Relaxed surfaces of AlLaN2 (P3121)

Miller indices refer to the conventional cell with roughly a = 5.6 Å, c = 6.4 Å. A slab's termination, or an adsorbate's site, needn't be the most stable one. Unless it was free, the lattice is the bulk crystal's, which may come from another functional.

A (01-12) slab (12 Al, 12 La and 24 N atoms), relaxed in r2SCAN:
48
Lattice="5.6124 0 0 0 11.6565 0 0 0 26.1068" pbc="T T F"
N 3.076 2.433 8.119
N 0.749 10.318 8.412
La 1.851 4.23 8.659
La 1.902 0.652 8.985
Al 4.755 9.926 9.031
N 4.196 4.879 9.15
N 4.45 8.133 9.214
La 1.876 8.496 9.157
Al 4.34 2.988 9.325
Al 4.99 6.436 9.346
N 0.457 2.571 9.946
N 3.54 10.684 10.147
N 0.888 6.245 10.38
N 3.345 2.799 11.016
Al 1.616 2.363 11.469
N 1.571 8.835 11.567
La 4.787 4.616 11.73
Al 2.363 10.508 11.664
N 1.542 0.487 11.826
La 4.628 0.861 11.768
La 4.678 8.53 11.83
Al 1.667 6.966 11.916
N 3.322 6.568 12.668
N 0.762 3.058 12.974
N 3.569 10.285 13.133
N 0.516 6.776 13.439
Al 4.473 6.377 14.191
La 1.822 0.826 14.339
N 4.348 1.2 14.281
La 1.872 4.813 14.276
Al 5.169 2.835 14.443
La 1.981 8.728 14.377
N 4.377 4.508 14.54
Al 4.423 10.981 14.638
N 0.539 10.545 15.091
N 3.695 7.099 15.726
N 0.734 2.66 15.96
N 3.263 10.772 16.161
Al 2.184 6.908 16.761
Al 1.534 10.356 16.782
La 4.683 4.847 16.95
N 1.644 5.21 16.893
N 1.39 8.464 16.957
La 4.708 1.035 17.122
Al 1.949 3.418 17.076
La 4.657 9.113 17.447
N 3.555 3.025 17.695
N 0.27 10.911 17.988

A (01-11) slab (18 Al, 18 La and 36 N atoms), relaxed in r2SCAN with the first 26 atoms held:
72
Lattice="8.5367 0 0 3.6899 10.601 0 0 0 27.2737" pbc="T T F"
N 3.423 3.939 11.698
N 5.268 9.239 11.698
Al 6.868 1.839 12.063
Al 8.713 7.14 12.063
N 8.681 1.282 12.311
La 9.162 3.786 12.304
N 10.526 6.583 12.311
La 11.007 9.087 12.304
N 5.733 0.455 12.544
N 7.578 5.756 12.544
Al 1.293 0.004 13.005
Al 3.138 5.305 13.005
N 6.629 3.115 13.467
N 8.474 8.416 13.467
N 2.987 0.293 13.699
La 4.164 2.554 13.706
N 4.832 5.593 13.699
La 6.009 7.855 13.706
Al 6.598 4.905 13.948
Al 8.443 10.205 13.948
N 2.066 4.411 14.313
N 3.911 9.712 14.313
La 7.546 1.251 14.944
La 9.391 6.552 14.944
N 5.268 0.325 15.576
N 7.113 5.626 15.576
N 9.787 7.497 8.012
La 7.593 7.473 8.271
N 6.896 4.961 8.35
Al 5.157 5.427 8.448
Al 3.354 0.09 8.463
La 5.417 2.235 8.505
N 8.826 10.453 8.459
N 4.019 4.111 8.756
N 5.903 9.424 8.806
Al 9.934 9.055 9.012
Al 7.951 3.93 9.348
N 3.065 1.513 9.563
La 2.282 6.287 9.626
N 4.837 6.747 9.623
La 0.598 0.839 9.905
N 9.639 3.838 9.857
Al 4.754 8.548 9.948
N 11.549 9.338 9.889
Al 2.881 3.304 9.972
N 6.932 2.725 10.366
N 8.739 8.107 10.473
La 5.598 4.953 11.198
La 7.575 10.071 11.153
Al 3.847 8.829 15.947
Al 2.019 3.602 16
La 2.575 0.098 16.241
La 4.376 5.537 16.187
N 5.672 8.302 16.163
N 3.872 3.029 16.303
N 2.805 7.37 16.345
N 1.087 2.115 16.706
Al 5.068 1.667 16.893
Al 6.853 7.095 16.888
N 8.599 7.41 17.316
N 6.783 2.138 17.441
N 1.73 4.801 17.447
N 3.574 10.056 17.422
Al 8.333 1.231 17.625
La 7.629 4.467 17.662
Al 10.274 6.634 17.801
La 9.609 9.437 17.945
N 5.815 6.046 18.11
N 3.922 0.887 18.194
La 2.978 2.851 18.605
La 4.453 8.032 18.84
N 10.908 7.685 19.175

A (10-10) slab (9 Al, 9 La and 18 N atoms), relaxed in r2SCAN:
36
Lattice="5.6124 0 0 0 6.4325 0 0 0 29.5027" pbc="T T F"
N 3.128 1.018 8.298
La 1.92 2.854 8.258
Al 2.464 5.823 8.545
N 3.541 4.345 8.834
N 0.81 5.548 9.207
La 4.817 0.938 9.912
Al 5.11 4.358 9.864
N 0.645 2.855 10.4
N 4.573 5.092 11.482
La 1.839 5.337 11.612
N 3.283 1.332 11.944
Al 1.603 2.134 11.91
Al 4.448 0.017 12.745
N 0.497 0.831 12.721
La 4.641 3.205 13.046
N 1.581 3.53 13.239
N 3.56 5.665 14.169
La 1.948 1.072 14.751
Al 2.389 4.288 14.751
N 3.56 2.911 15.334
N 1.581 5.047 16.264
La 4.641 5.371 16.457
N 0.497 1.313 16.782
Al 4.448 2.128 16.757
Al 1.603 0.01 17.593
N 3.283 0.812 17.559
La 1.839 3.24 17.891
N 4.573 3.485 18.02
N 0.645 5.721 19.102
La 4.817 1.207 19.591
Al 5.11 4.219 19.639
N 0.81 3.028 20.296
N 3.541 4.232 20.669
Al 2.464 2.754 20.958
N 3.128 1.126 21.205
La 1.92 5.723 21.244

A (02-21) slab (30 Al, 30 La and 60 N atoms), relaxed in r2SCAN with the first 34 atoms held:
120
Lattice="11.2248 0 0 -2.8062 13.7525 0 0 0 27.007" pbc="T T F"
N 3.298 1.718 11.669
N 8.91 1.718 11.669
Al 1.618 0.99 11.957
Al 7.23 0.99 11.957
Al -0.429 5.729 12.367
Al 5.183 5.729 12.367
Al 1.618 10.469 12.777
Al 7.23 10.469 12.777
N 3.298 9.741 13.065
N 8.91 9.741 13.065
N 0.767 4.671 13.418
N 6.379 4.671 13.418
La -0.975 11.865 13.439
La 4.637 11.865 13.439
La 4.756 2.721 13.504
La 10.369 2.721 13.504
N -1.259 6.978 13.457
N 4.354 6.978 13.457
N 1.548 12.216 13.55
N 7.16 12.216 13.55
N 0.767 0.77 13.589
N 6.379 0.77 13.589
La 1.831 7.329 13.568
La 7.444 7.329 13.568
N 0.492 9.453 13.942
N 6.104 9.453 13.942
Al -1.189 8.725 14.23
Al 4.424 8.725 14.23
Al 2.377 13.465 14.64
Al 7.99 13.465 14.64
Al 1.618 4.451 15.05
Al 7.23 4.451 15.05
N 3.298 3.724 15.338
N 8.91 3.724 15.338
Al 2.241 4.01 8.197
N 0.602 8.419 8.632
Al -1.113 8.845 8.561
Al 4.464 8.801 8.562
N 6.141 8.242 8.711
La 9.74 5.239 8.821
N 1.262 5.283 8.839
La 7.921 1.109 8.914
N 9.348 2.833 8.878
N 3.414 2.895 8.855
La 7.329 10.43 8.902
La 1.749 10.463 8.874
La 2.031 0.77 9.016
N 7.246 5.329 9.112
La 4.928 5.674 9.052
N -1.511 10.537 9.1
N 4.147 10.501 9.108
N 0.672 12.821 9.12
N 6.364 12.827 9.128
N 3.359 7.592 9.343
N 9.037 7.695 9.438
Al 1.559 7.074 9.478
Al 7.311 7.131 9.656
Al -0.531 11.722 10.124
Al 5.079 11.799 10.069
Al 4.427 2.72 10.491
Al 10.12 2.71 10.526
N 6.106 1.978 10.734
N 0.566 2.023 10.819
N 0.746 10.691 11.145
N 6.363 10.702 11.139
La 7.435 4.109 11.173
La 1.803 4.188 11.221
N 4.395 4.484 11.209
N -1.302 13.013 11.189
N 9.988 4.474 11.254
N 0.87 6.756 11.288
N 6.366 6.833 11.322
La -0.786 8.671 11.309
La 4.789 8.732 11.32
N 4.315 12.98 11.25
La 1.851 13.341 11.272
La 7.405 13.321 11.288
La -1.019 5.863 15.712
La 4.665 5.864 15.744
N 7.119 6.209 15.746
La 1.964 10.497 15.684
La 7.646 10.488 15.703
N -1.94 12.437 15.719
N 3.562 12.364 15.683
N 4.397 0.96 15.795
N 9.987 0.967 15.751
La 1.803 1.252 15.783
La 7.44 1.332 15.827
N 1.506 6.187 15.827
N 3.557 8.518 15.865
N 9.166 8.477 15.866
N 0.567 3.419 16.187
N 6.108 3.462 16.275
Al 4.427 2.723 16.513
Al 10.123 2.729 16.482
Al 7.875 7.379 16.938
Al 2.284 7.485 16.888
Al 4.5 12.067 17.352
Al -1.248 12.124 17.525
N 6.203 11.444 17.579
N 0.564 11.65 17.656
N 7.258 0.114 17.891
N 9.165 6.33 17.869
N 3.475 6.401 17.901
N 6.924 8.628 17.929
N 1.324 8.726 17.875
La 2.047 4.678 17.988
La 2.124 13.547 17.963
N 9.353 2.594 18.131
La 7.917 4.314 18.097
La -1.076 8.687 18.127
La 4.547 8.829 18.104
N 1.251 0.165 18.166
La 9.744 0.195 18.181
N 3.421 2.541 18.154
N 3.326 10.965 18.306
Al 1.64 10.419 18.44
N -2.199 10.771 18.36
Al 7.319 10.328 18.452
Al 2.23 1.438 18.806

A (10-12) slab (24 Al, 24 La and 48 N atoms), relaxed in r2SCAN:
96
Lattice="11.2248 0 0 0 11.6565 0 0 0 26.3687" pbc="T T F"
Al 2.269 2.715 8.061
La 10.407 8.224 8.127
N 3.663 3.68 8.411
Al 4.39 5.354 8.692
La 7.351 10.671 8.74
Al 10.027 5.256 8.771
N 9.518 3.59 8.946
La 2.118 10.725 8.932
N 9.719 10.329 9.028
N 1.523 1.492 9.063
N 0.381 5.985 9.111
N 8.914 6.734 9.101
N 4.3 10.972 9.231
N 7.319 1.269 9.32
N 6.05 5.621 9.261
La 9.987 1.472 9.515
N 3.278 6.489 9.497
La 4.834 1.575 9.63
Al 7.161 7.063 9.728
N 0.86 8.781 9.729
N 6.459 8.776 9.846
Al 1.631 7.106 9.863
La 7.559 4.05 10.27
Al 5.145 9.932 10.534
Al 10.791 9.986 10.529
La 1.862 4.329 10.609
Al 1.582 1.298 11.117
N 0.801 11.281 11.15
Al 7.275 1.109 11.187
La 10.182 6.74 11.444
La 4.699 6.774 11.396
N 6.381 11.168 11.418
N 3.297 1.707 11.665
N 7.247 6.718 11.656
N 8.934 1.585 11.822
N 6.102 2.535 11.786
N 1.427 6.674 11.784
N 0.501 2.63 11.852
N 4.279 9.215 12.001
N 10.081 9.209 12.055
La 7.475 9.114 12.284
Al 4.418 3.023 12.448
N 9.145 4.62 12.37
N 3.534 4.67 12.404
La 1.801 9.102 12.442
Al 10.023 2.999 12.477
La 4.738 0.08 13.142
Al 7.958 5.867 13.124
La 10.35 0.095 13.227
Al 2.345 5.965 13.245
La 7.413 2.73 13.927
Al 4.41 8.833 13.892
Al 10.031 8.809 13.921
N 3.533 7.212 13.998
N 9.147 7.163 13.965
La 1.862 2.718 14.084
N 4.469 2.623 14.314
N 9.891 2.617 14.368
N 6.114 9.202 14.517
N 3.322 10.247 14.547
N 7.039 5.158 14.585
N 0.49 9.298 14.583
N 1.635 5.115 14.713
N 8.91 10.126 14.704
La 4.57 5.092 14.924
N 0.769 0.664 14.951
La 10.312 5.058 14.973
N 6.413 0.552 15.219
Al 1.663 10.723 15.182
Al 7.195 10.534 15.252
Al 5.179 1.846 15.84
Al 10.758 1.9 15.835
La 7.475 7.503 15.76
La 1.946 7.782 16.099
N 0.847 3.056 16.523
Al 7.244 4.726 16.506
N 6.472 3.051 16.64
Al 1.548 4.77 16.641
La 10.447 10.257 16.739
N 8.89 5.343 16.872
La 4.374 10.36 16.853
N 1.706 10.564 17.048
N 9.912 0.86 17.138
N 0.437 6.211 17.108
N 4.106 1.503 17.341
N 3.302 5.098 17.268
N 5.993 5.848 17.258
N 7.136 10.34 17.306
La 7.731 1.107 17.437
N 3.906 8.242 17.423
La 1.738 1.162 17.629
Al 4.414 6.576 17.598
Al 10.002 6.478 17.677
N 9.275 8.152 17.958
La 4.795 3.608 18.242
Al 7.881 9.117 18.308

A (11-21) slab (24 Al, 24 La and 48 N atoms), relaxed in r2SCAN with the first 38 atoms held:
96
Lattice="8.5367 0 0 2.5328 15.983 0 0 0 25.9284" pbc="T T F"
N 1.53 3.075 11.339
N 7.065 11.067 11.339
N 6.655 6.474 11.481
La 3.857 7.099 11.483
N 3.653 14.466 11.481
La 9.391 15.091 11.483
N 4.325 0.398 11.854
N 9.86 8.389 11.854
N 4.373 4.661 11.965
N 9.908 12.652 11.965
N 7.12 3.5 12.086
N 4.118 11.492 12.086
La 1.861 0.766 12.341
La 7.395 8.757 12.341
Al 2.679 4.057 12.412
Al 8.214 12.048 12.412
Al 6.14 5.068 12.574
Al 3.138 13.06 12.574
N 1.607 5.541 12.964
N 7.142 13.533 12.964
La 5.243 2.281 13.307
La 2.241 10.273 13.307
Al 1.563 7.334 13.431
Al 7.098 15.326 13.431
N 3.375 7.71 13.911
N 8.91 15.701 13.911
N 2.965 3.117 14.053
La 8.703 3.742 14.055
N 8.5 11.109 14.053
La 5.702 11.734 14.055
N 6.17 5.032 14.426
N 3.168 13.024 14.426
N 0.683 1.304 14.537
N 6.218 9.295 14.537
N 3.43 0.144 14.658
N 8.965 8.135 14.658
La 3.706 5.4 14.913
La 9.24 13.392 14.913
La 4.092 9.462 8.375
La 6.972 1.168 8.515
Al 3.506 6.298 8.484
Al 8.955 14.1 8.549
N 8.793 12.362 8.578
N 5.208 6.494 8.75
N 10.629 14.766 8.727
La 7.602 10.574 8.918
La 2.186 2.504 9.061
N 4.651 2.214 9.163
N 7.918 3.363 9.184
N 2.096 9.889 9.163
N 4.961 11.452 9.178
N 7.877 15.249 9.401
N 2.214 6.81 9.531
N 2.406 0.326 9.594
N 8.032 8.166 9.572
La 2.449 12.194 9.689
La 5.72 4.186 9.759
Al 6.379 7.498 9.854
Al 9.799 8.466 9.95
Al 3.317 15.494 9.873
Al 4.225 0.584 9.992
N 5.23 8.855 10.485
N 8.207 0.88 10.602
La 5.953 13.641 10.65
La 8.887 5.674 10.734
Al 8.253 2.676 10.9
Al 5.243 10.673 10.89
Al 7.491 0.73 15.044
Al 4.462 8.725 15.014
Al 2.433 1.676 15.122
Al 7.908 9.845 15.181
N 6.387 2.189 15.57
N 3.535 10.261 15.594
La 6.951 6.927 15.89
La 4.081 14.836 16.049
Al 6.458 3.982 16.079
Al 3.409 12.038 16.058
N 8.368 4.232 16.511
La 4.815 0.553 16.642
N 5.231 12.511 16.57
N 4.69 7.883 16.766
La 1.777 8.341 16.753
N 7.533 10.78 16.801
N 10.355 15.903 16.795
N 2.439 1.346 16.97
Al 7.004 12.553 17.013
N 5.355 4.998 17.061
N 2.52 5.967 17.131
N 2.305 13.045 17.069
N 7.955 14.096 17.149
Al 9.304 5.588 17.312
La 5.454 10.043 17.433
La 0.366 2.028 17.45
Al 4.249 6.258 17.542
N 8.505 7.184 17.54
Al 9.742 14.332 17.523

A (11-22) slab (15 Al, 15 La and 30 N atoms), relaxed in r2SCAN with the first 21 atoms held:
60
Lattice="8.5367 0 0 0 9.721 0 0 0 25.4179" pbc="T T F"
N 0.244 2.071 11.14
Al 7.015 2.802 11.094
N 3.01 3.399 11.231
La 2.606 8.032 11.254
La 7.604 0 12.049
N 5.139 9.111 12.053
N 4.19 6.322 12.26
Al 3.055 4.86 12.371
N 1.242 5.47 12.377
Al 0.094 6.919 12.503
La 4.222 1.689 12.664
N 6.5 2.79 12.874
Al 5.17 7.662 13.208
N 6.936 6.931 13.255
N 1.166 8.26 13.346
La 0.761 3.172 13.369
N 3.294 4.251 14.167
La 5.759 4.86 14.163
N 2.345 1.461 14.375
Al 1.21 0 14.485
N 7.934 0.61 14.491
La 2.6 0.1 8.073
N 4.792 5.331 8.248
N 0.444 9.422 8.206
Al 6.587 5.18 8.304
N 7.927 6.276 8.281
La 8.023 1.657 8.48
Al 3.849 6.837 8.519
N 1.774 2.44 8.591
Al 0.321 7.716 8.879
N 2.123 7.062 8.974
N 4.742 8.257 9.195
La 4.339 3.216 9.254
N 6.907 4.164 9.838
La 0.868 4.944 9.758
N 6.019 1.469 10.132
Al 4.904 0.001 10.276
N 3.114 0.628 10.412
Al 1.925 2.036 10.424
La 6.145 6.699 10.608
N 8.399 7.661 10.761
Al 6.822 2.079 14.701
La 2.438 6.509 14.78
N 4.645 7.565 14.961
Al 3.329 2.766 15.27
N 5.14 2.217 15.454
N 7.944 3.401 15.623
La 7.378 8.153 15.6
N 1.363 9.193 16.39
La 4.039 9.568 16.426
Al 7.791 5.024 16.481
N 0.402 6.372 16.527
N 5.98 5.357 16.688
La 0.822 1.751 16.889
Al 4.972 6.953 16.884
N 2.892 2.714 17.085
N 3.226 7.058 17.328
Al 1.551 7.56 17.263
N 5.855 8.576 17.269
La 5.01 3.354 17.557
